Relaxed point defects in Al5As3S3 (I212121)

Each is one defect in a periodic cell, named by the atoms that it adds and removes. Nearby atoms may have rearranged, and its site needn't be the most stable one. Unless it was free, the lattice is the bulk crystal's, which may come from another functional.

Ge in place of one As atom (Al30As17GeS18, charge +1), relaxed in r2SCAN+rVV10:
66
Lattice="10.8348 0 0 5.4174 -8.2382 8.2536 5.4174 -8.2382 -8.2536" pbc="T T T"
Al 6.656 -8.23 -6.864
S 16.132 -9.566 -5.605
As 8.131 -6.903 -5.5
S 10.953 -9.582 -5.438
S 14.296 -6.18 -5.263
Al 17.515 -10.897 -4.271
Al 9.648 -8.214 -4.165
Al 12.344 -5.386 -4.204
Al 12.306 -10.876 -4.002
Al 6.736 -5.666 -3.886
S 11.008 -6.85 -2.907
As 10.835 -12.366 -2.754
As 16.215 -12.339 -2.827
As 8.11 -9.506 -2.81
S 13.526 -9.518 -2.763
As 8.143 -4.136 -2.68
As 2.68 -4.069 -2.597
S 5.326 -6.932 -2.548
Al 17.668 -13.86 -1.608
Al 14.767 -10.857 -1.527
Al 9.61 -5.587 -1.473
Al 12.198 -13.823 -1.405
Al 9.509 -10.898 -1.383
Al 12.027 -2.621 -1.441
Al 6.669 -8.264 -1.311
Al 3.943 -5.607 -1.172
Al 6.892 -2.647 -1.209
As 18.894 -12.355 -0.153
S 10.829 -15.21 -0.114
S 16.35 -15.107 -0.095
As 13.527 -12.361 -0.057
S 16.157 -9.625 -0.066
S 10.859 -9.651 0.038
S 13.521 -6.962 0.024
As 8.164 -6.931 0.023
As 10.819 -4.118 -0.003
As 2.695 -1.308 0.019
S 8.131 -1.278 0.005
As 5.421 -4.122 0.062
Al 9.596 -13.704 1.012
Al 14.943 -13.814 1.227
Al 17.557 -10.928 1.248
Al 12.306 -5.595 1.245
Al 9.348 -2.637 1.24
Al 12.049 -11.11 1.368
Al 9.619 -8.262 1.394
Al 6.711 -5.561 1.496
Al 4.13 -2.682 1.498
As 16.244 -12.368 2.65
As 8.118 -9.583 2.749
S 10.95 -6.899 2.661
As 8.118 -4.076 2.746
S 13.125 -9.883 2.85
S 5.303 -6.892 2.812
As 13.532 -4.146 2.753
Ge 10.612 -12.586 3.07
Al 14.707 -10.993 3.971
Al 9.558 -5.562 3.954
Al 6.608 -8.264 4.086
Al 3.941 -5.602 4.237
Al 9.497 -10.847 4.352
S 16.091 -9.625 5.337
As 8.167 -6.971 5.418
S 13.543 -6.957 5.473
S 10.943 -9.576 5.636
Al 9.602 -8.243 6.897

Ge in place of one As atom (Al30As17GeS18, charge +3), relaxed in r2SCAN+rVV10:
66
Lattice="10.8348 0 0 5.4174 -8.2382 8.2536 5.4174 -8.2382 -8.2536" pbc="T T T"
Al 6.684 -8.257 -6.89
As 8.194 -6.792 -5.682
S 16.175 -9.59 -5.591
S 13.469 -7.101 -5.515
S 10.972 -9.632 -5.364
Al 17.532 -10.908 -4.257
Al 12.297 -5.685 -4.313
Al 9.623 -8.16 -4.236
Al 6.74 -5.638 -4.048
Al 12.249 -10.94 -3.899
As 8.114 -9.493 -2.852
As 16.383 -12.455 -2.793
S 10.932 -6.906 -2.831
As 13.52 -4.219 -2.78
As 8.1 -4.05 -2.838
S 5.337 -6.96 -2.678
As 10.904 -12.424 -2.611
S 13.625 -9.947 -2.117
Al 17.82 -13.958 -1.528
Al 9.536 -5.536 -1.537
Al 12.117 -2.722 -1.5
Al 9.431 -10.961 -1.422
Al 6.671 -8.281 -1.356
Al 4.062 -5.581 -1.334
Al 6.91 -2.626 -1.244
Al 15.042 -11.464 -1.051
Al 12.253 -13.584 -0.924
S 16.407 -15.167 -0.102
Al 13.032 -9.04 -0.123
As 19.006 -12.436 0
S 16.277 -9.706 -0.024
As 8.118 -6.879 0.001
As 5.449 -4.134 0.042
As 10.809 -4.133 -0.041
As 2.729 -1.366 -0.018
S 8.146 -1.294 -0.012
S 10.801 -15.099 0.107
S 10.774 -9.658 0.102
S 13.607 -6.891 0.123
Al 14.954 -13.602 0.832
Ge 11.957 -11.72 1.073
Al 9.374 -2.614 1.243
Al 17.681 -10.94 1.346
Al 12.202 -5.528 1.369
Al 9.289 -13.995 1.516
Al 9.546 -8.166 1.452
Al 4.146 -2.708 1.5
Al 6.735 -5.512 1.551
S 13.472 -10.164 1.886
As 16.289 -12.458 2.577
S 10.949 -6.918 2.73
As 2.754 -4.177 2.812
As 8.182 -4.027 2.833
As 10.641 -12.514 2.912
As 8.147 -9.507 2.864
S 5.358 -6.89 2.85
Al 14.898 -11.024 3.868
Al 9.543 -5.579 4.096
Al 6.645 -8.17 4.234
Al 9.543 -10.882 4.318
Al 4.013 -5.653 4.311
S 16.129 -9.666 5.332
S 13.673 -7.053 5.521
S 10.969 -9.592 5.569
As 8.105 -6.822 5.668
Al 9.643 -8.253 6.882

Ge in place of one As atom (Al30As17GeS18, charge +2, atomic moments summing to 0.4 μB), loosely relaxed in r2SCAN+rVV10:
66
Lattice="10.8348 0 0 5.4174 -8.2382 8.2536 5.4174 -8.2382 -8.2536" pbc="T T T"
Al 6.683 -8.248 -6.852
S 16.176 -9.607 -5.577
As 8.216 -6.827 -5.638
S 13.454 -7.093 -5.501
S 10.974 -9.654 -5.318
Al 17.553 -10.916 -4.258
Al 12.247 -5.67 -4.34
Al 9.611 -8.188 -4.193
Al 6.761 -5.664 -4.041
Al 12.261 -10.956 -3.844
As 16.375 -12.439 -2.822
As 8.13 -9.534 -2.809
S 10.928 -6.898 -2.82
As 13.502 -4.216 -2.802
As 8.11 -4.046 -2.842
S 5.345 -6.965 -2.669
As 10.966 -12.466 -2.529
S 13.639 -9.904 -2.122
Al 17.794 -13.944 -1.539
Al 9.546 -5.517 -1.532
Al 12.126 -2.708 -1.502
Al 9.476 -10.977 -1.372
Al 6.696 -8.267 -1.346
Al 4.047 -5.582 -1.35
Al 6.91 -2.635 -1.254
Al 15.091 -11.416 -1.05
Al 12.36 -13.687 -0.846
S 16.347 -15.121 -0.129
Al 13.02 -9.054 -0.108
As 19 -12.454 0.002
S 16.295 -9.648 -0.009
As 8.108 -6.833 0.004
As 5.431 -4.124 0.027
As 10.824 -4.119 -0.031
As 2.727 -1.348 -0.009
S 8.133 -1.301 -0.008
S 10.774 -15.143 0.124
S 10.751 -9.551 0.065
S 13.603 -6.89 0.115
Al 14.808 -13.539 0.722
Ge 11.987 -11.756 1.04
Al 17.655 -10.964 1.329
Al 9.37 -2.613 1.251
Al 9.537 -8.136 1.429
Al 12.225 -5.521 1.377
Al 9.293 -14.002 1.528
Al 6.713 -5.493 1.549
Al 4.153 -2.692 1.502
S 13.455 -10.153 1.914
As 16.222 -12.478 2.528
S 10.946 -6.902 2.722
As 8.159 -9.535 2.82
As 2.791 -4.177 2.824
As 8.166 -4.022 2.836
As 10.68 -12.537 2.91
S 5.356 -6.884 2.85
Al 14.887 -11.017 3.841
Al 9.538 -5.579 4.085
Al 6.66 -8.203 4.188
Al 9.554 -10.906 4.287
Al 4.05 -5.642 4.351
S 16.133 -9.669 5.315
S 13.648 -7.041 5.503
S 10.966 -9.61 5.562
As 8.108 -6.872 5.61
Al 9.639 -8.256 6.861

Ge in place of one As atom (Al80As47GeS48, charge -1), relaxed in r2SCAN+rVV10:
176
Lattice="10.8348 0 11.0048 -10.8348 0 11.0048 0 -16.4763 0" pbc="T T T"
S -0.102 -15.081 0.112
S 0.083 -9.604 0.095
Al -1.231 -8.235 1.375
Al 1.234 -0.026 1.352
Al -1.464 -13.826 1.523
Al 1.469 -10.881 1.519
S 0.082 -6.878 2.658
As -2.706 -4.066 2.747
S -0.115 -1.357 2.688
As 2.689 -15.14 2.762
As 0.002 -12.35 2.803
As -2.709 -9.562 2.755
Al -1.285 -5.544 4
Al 1.287 -2.695 3.976
Al 1.302 -13.779 4.255
Al -1.285 -10.923 4.252
Al 3.938 -5.614 4.275
Al -3.951 -2.646 4.274
As -2.709 -12.401 5.502
As 2.711 -12.29 5.512
S 2.715 -6.96 5.528
As -2.709 -6.901 5.502
As -5.423 -4.12 5.549
As 0.007 -4.12 5.456
As 5.411 -4.131 5.549
S -2.708 -1.303 5.502
As 2.706 -1.334 5.495
S -0.079 -15.103 5.602
S 0.082 -9.591 5.6
Al 1.462 -5.605 6.731
Al -1.467 -2.647 6.731
Al 4.129 -13.784 6.751
Al -4.132 -10.923 6.754
Al -1.237 -8.23 6.878
Al 1.232 -0.009 6.871
Al -1.46 -13.829 7.021
Al 1.467 -10.865 7.026
Al -4.131 -5.543 7.006
Al 6.708 -5.547 7.003
Al -6.702 -2.695 7.03
Al 4.125 -2.692 6.996
As 2.707 -15.151 8.249
As -8.107 -15.141 8.242
As 5.417 -12.357 8.211
As -5.419 -12.35 8.203
S 0.08 -6.874 8.164
S -0.087 -1.367 8.16
S -2.699 -15.164 8.255
S 8.12 -15.176 8.252
As 0.006 -12.351 8.3
As -2.71 -9.562 8.254
As 8.123 -9.572 8.256
S -8.128 -9.537 8.256
S 2.708 -9.53 8.264
S -5.501 -6.876 8.348
S 5.333 -6.876 8.347
As 2.705 -4.175 8.253
As -2.71 -4.066 8.26
S -5.302 -1.354 8.318
S 5.501 -1.369 8.348
Al -3.954 -13.827 9.483
Al 6.885 -13.836 9.487
Al -6.887 -10.882 9.487
Al 3.952 -10.877 9.486
Al -1.293 -5.546 9.508
Al 1.286 -2.692 9.505
Al -4.189 -8.235 9.631
Al 6.646 -8.24 9.63
Al 4.185 -0.004 9.626
Al -6.653 -0.026 9.655
Al -9.54 -13.81 9.756
Al 1.29 -13.789 9.752
Al -1.285 -10.921 9.753
Al 9.548 -10.933 9.753
Al -6.885 -5.587 9.777
Al 3.953 -5.6 9.773
Al -3.978 -2.638 9.775
Al 6.892 -2.641 9.773
S -5.315 -15.083 10.894
S 5.5 -15.115 10.91
S -5.502 -9.605 10.912
S 5.327 -9.6 10.912
As -2.702 -12.4 11.001
As 8.119 -12.4 11.009
As -8.126 -12.312 11.006
As 2.709 -12.308 11.006
S -8.125 -6.941 11.005
As -2.705 -6.916 11.007
S 2.71 -6.94 11.006
As 8.123 -6.916 11
As 0 -4.12 10.964
As 5.419 -4.12 11.046
Ge -8.127 -1.316 11.006
S -2.706 -1.304 10.997
As 2.708 -1.329 11.006
S 8.125 -1.304 11.014
S -0.083 -15.113 11.1
S 0.089 -9.599 11.099
As -5.418 -4.127 11.064
Al -9.366 -5.589 12.233
Al 1.465 -5.6 12.238
Al -1.475 -2.642 12.237
Al 9.395 -2.639 12.236
Al -6.711 -13.81 12.254
Al 4.129 -13.789 12.259
Al -4.131 -10.933 12.258
Al 6.703 -10.921 12.258
Al -1.231 -8.241 12.381
Al 1.229 -0.004 12.384
Al -1.468 -13.835 12.523
Al 1.465 -10.877 12.525
Al -4.133 -5.549 12.501
Al 6.712 -5.547 12.501
Al -6.74 -2.655 12.481
Al 4.132 -2.693 12.504
As -5.422 -12.364 13.707
As 5.413 -12.351 13.711
S 2.711 -9.53 13.746
S 0.083 -6.877 13.663
S -0.084 -1.371 13.663
S -2.702 -15.177 13.759
As 2.71 -15.152 13.758
S 8.117 -15.165 13.756
As 0.002 -12.358 13.799
As -2.707 -9.572 13.757
S -8.122 -9.536 13.754
S 5.337 -6.872 13.847
As -8.113 -4.187 13.763
As 2.712 -4.174 13.756
As -2.713 -4.07 13.76
S -5.503 -6.883 13.851
S -5.328 -1.375 13.874
S 5.502 -1.365 13.851
Al -3.957 -13.841 14.986
Al 6.877 -13.831 14.99
Al -6.88 -10.88 14.981
Al 3.95 -10.866 14.985
Al -1.289 -5.546 15.008
Al 1.294 -2.692 15.015
Al -4.185 -8.239 15.129
Al 6.65 -8.23 15.134
Al -6.655 0.001 15.117
Al 4.183 -0.009 15.141
Al 1.29 -13.786 15.259
Al -1.29 -10.934 15.257
Al 3.955 -5.603 15.279
Al -3.963 -2.638 15.281
S -5.338 -15.112 16.414
S 5.496 -15.105 16.409
S -5.496 -9.608 16.411
S 5.333 -9.594 16.412
As -2.708 -12.415 16.507
As 2.705 -12.291 16.5
S 2.703 -6.959 16.483
As -2.709 -6.916 16.506
As 0.008 -4.131 16.461
S -2.707 -1.308 16.507
As 2.71 -1.335 16.519
S -0.081 -15.111 16.601
S 0.078 -9.606 16.606
Al 1.48 -5.615 17.735
Al -1.454 -2.639 17.734
Al 4.116 -13.779 17.755
Al -4.126 -10.934 17.758
Al -1.235 -8.239 17.887
Al 1.234 0 17.899
Al -1.46 -13.84 18.03
Al 1.461 -10.88 18.035
S -0.091 -1.377 19.143
S 0.086 -6.885 19.164
As 0.004 -12.365 19.31
As 2.696 -4.187 19.251
As -2.704 -4.07 19.256
Al -1.282 -5.548 20.514
Al 1.323 -2.656 20.535
As 0.002 -4.127 21.953

Ge in place of one As atom (Al80As47GeS48, atomic moments summing to 0.5 μB), relaxed in r2SCAN+rVV10:
176
Lattice="10.8348 0 11.0048 -10.8348 0 11.0048 0 -16.4763 0" pbc="T T T"
S -0.094 -15.126 0.1
S 0.088 -9.604 0.095
Al -1.226 -8.238 1.376
Al 1.155 -0.08 1.387
Al -1.472 -13.842 1.518
Al 1.473 -10.881 1.517
S 0.087 -6.867 2.654
S -0.142 -1.388 2.715
S -2.712 -15.18 2.754
As 0.005 -12.366 2.787
As -2.706 -9.566 2.751
As 2.727 -4.179 2.77
Al -1.29 -5.552 4.006
Al 1.289 -2.712 4.013
Al 1.295 -13.81 4.222
Al -1.285 -10.935 4.245
Al 3.951 -5.619 4.288
Al -3.958 -2.64 4.28
As -2.704 -12.411 5.499
As 2.71 -12.321 5.482
S 2.713 -6.961 5.522
As -2.71 -6.911 5.508
As -0.001 -4.134 5.469
S -2.696 -1.303 5.496
As 2.711 -1.337 5.502
S -0.076 -15.121 5.585
S 0.083 -9.605 5.59
As -5.422 -4.123 5.552
As 5.421 -4.132 5.556
Al 1.464 -5.614 6.741
Al -1.464 -2.645 6.737
Al 4.13 -13.788 6.75
Al -4.126 -10.929 6.75
Al -1.231 -8.242 6.879
Al 1.237 -0.004 6.875
Al -1.454 -13.84 7.012
Al 1.467 -10.885 7.008
Al 6.713 -5.556 7.01
Al -4.131 -5.547 7.008
Al -6.696 -2.684 7.01
Al 4.131 -2.698 7.004
S -2.691 -15.179 8.246
S 8.12 -15.179 8.248
As -5.41 -12.356 8.204
As 5.417 -12.359 8.205
S 2.719 -9.546 8.235
S 0.086 -6.888 8.169
S -0.08 -1.366 8.158
As -8.109 -15.155 8.256
As 2.71 -15.147 8.252
As 0.005 -12.357 8.29
As -2.712 -9.566 8.255
As 8.131 -9.571 8.257
S -8.124 -9.537 8.255
As 2.708 -4.178 8.254
As -8.14 -4.12 8.291
As -2.705 -4.073 8.26
As 8.13 -4.067 8.257
S -5.265 -1.36 8.283
S 5.502 -1.367 8.349
S -5.51 -6.861 8.36
S 5.337 -6.882 8.35
Al -3.933 -13.831 9.471
Al 6.88 -13.84 9.482
Al -6.879 -10.881 9.481
Al 3.955 -10.879 9.482
Al -1.285 -5.553 9.508
Al 1.288 -2.696 9.506
Al -4.192 -8.235 9.632
Al 6.653 -8.243 9.633
Al -6.59 -0.036 9.592
Al 4.184 -0.003 9.629
Al -1.28 -10.923 9.749
Al -9.536 -13.807 9.759
Al 1.29 -13.784 9.751
Al 9.551 -10.935 9.755
Al -6.884 -5.574 9.79
Al 3.954 -5.605 9.774
Al -3.951 -2.634 9.77
Al 6.881 -2.641 9.776
S -5.303 -15.105 10.88
S 5.5 -15.114 10.909
S -5.502 -9.606 10.912
S 5.333 -9.604 10.913
As -2.695 -12.406 10.998
As 8.123 -12.411 11.003
As -8.123 -12.311 11.001
As 2.709 -12.302 11.004
S -8.13 -6.93 11
As -2.711 -6.909 11.008
S 2.712 -6.946 11.005
As 8.126 -6.91 11.01
As 0.001 -4.123 10.964
Ge -8.055 -1.34 11.02
S -2.701 -1.299 11.004
As 2.708 -1.334 11.006
S 8.123 -1.303 11.014
S -0.081 -15.113 11.096
S 0.091 -9.595 11.094
As -5.421 -4.095 11.067
As 5.417 -4.124 11.051
Al -6.691 -13.805 12.222
Al -9.359 -5.585 12.239
Al 1.466 -5.606 12.236
Al -1.464 -2.64 12.238
Al 4.128 -13.785 12.255
Al -4.124 -10.935 12.251
Al 6.706 -10.93 12.258
Al 9.344 -2.657 12.254
Al -1.231 -8.241 12.38
Al 1.231 -0.002 12.38
Al -1.46 -13.836 12.523
Al 1.468 -10.87 12.525
Al 6.694 -5.56 12.51
Al -4.129 -5.543 12.51
Al 4.128 -2.696 12.507
Al -6.668 -2.656 12.581
As -8.118 -15.195 13.701
As -5.417 -12.373 13.697
As 5.416 -12.357 13.713
S 0.089 -6.882 13.666
S -0.082 -1.366 13.664
S -2.697 -15.178 13.758
As 2.709 -15.147 13.754
As 0.004 -12.353 13.797
As -2.705 -9.573 13.756
S -8.122 -9.539 13.756
S 2.712 -9.531 13.758
As 2.707 -4.178 13.758
As -2.7 -4.071 13.764
As 8.105 -4.083 13.769
S -5.499 -6.878 13.854
S 5.32 -6.886 13.855
S -5.279 -1.353 13.896
S 5.5 -1.366 13.853
Al -3.947 -13.84 14.983
Al 6.879 -13.839 14.989
Al -6.874 -10.887 14.975
Al 3.953 -10.874 14.989
Al -1.28 -5.554 15.013
Al 1.293 -2.69 15.01
Al -4.181 -8.243 15.131
Al 6.649 -8.239 15.135
Al -6.642 -0.008 15.134
Al 4.182 -0.001 15.132
Al 1.291 -13.781 15.253
Al -1.283 -10.93 15.259
Al 3.951 -5.6 15.283
Al -3.937 -2.651 15.3
S -5.334 -15.11 16.41
S 5.498 -15.114 16.413
S -5.499 -9.611 16.407
S 5.333 -9.6 16.415
As -2.705 -12.413 16.506
As 2.708 -12.301 16.507
As -2.702 -6.916 16.511
S 2.72 -6.925 16.548
As 0.002 -4.115 16.467
S -2.708 -1.293 16.514
As 2.709 -1.33 16.513
S -0.081 -15.106 16.596
S 0.088 -9.602 16.609
Al -1.47 -2.636 17.734
Al 4.128 -13.783 17.759
Al -4.124 -10.932 17.758
Al 1.464 -5.575 17.761
Al 1.235 -16.466 17.881
Al -1.223 -8.236 17.892
Al -1.463 -13.84 18.029
Al 1.466 -10.882 18.036
S -0.129 -1.328 19.142
S 0.087 -6.865 19.178
As 0.007 -12.37 19.313
Al -1.287 -5.541 20.521
Al 1.224 -2.611 20.51
As 0 -4.101 21.976
